Relaxed point defects in ZrNi5 (F-43m)

Each is one defect in a periodic cell, named by the atoms that it adds and removes. Nearby atoms may have rearranged, and its site needn't be the most stable one. Unless it was free, the lattice is the bulk crystal's, which may come from another functional.

One interstitial C atom (CNi10Zr2, net moment 1.5 μB), relaxed in r2SCAN with the lattice free:
13
Lattice="-3.3111 -0.1027 3.3111 3.315 0 3.315 0.1062 6.8569 6.5237" pbc="T T T"
C 1.238 0.387 2.156
Ni -0.672 0.8 2.423
Zr -3.226 -0.084 3.305
Zr 0.079 3.36 3.315
Ni 0.97 0.8 4.065
Ni -1.536 1.902 4.93
Ni 0.913 2.455 5.795
Ni -0.685 4.195 5.77
Ni -0.734 2.532 7.442
Ni 0.938 4.195 7.393
Ni -1.56 5.026 8.269
Ni 0.785 5.644 9.238
Ni -0.824 5.994 10.847
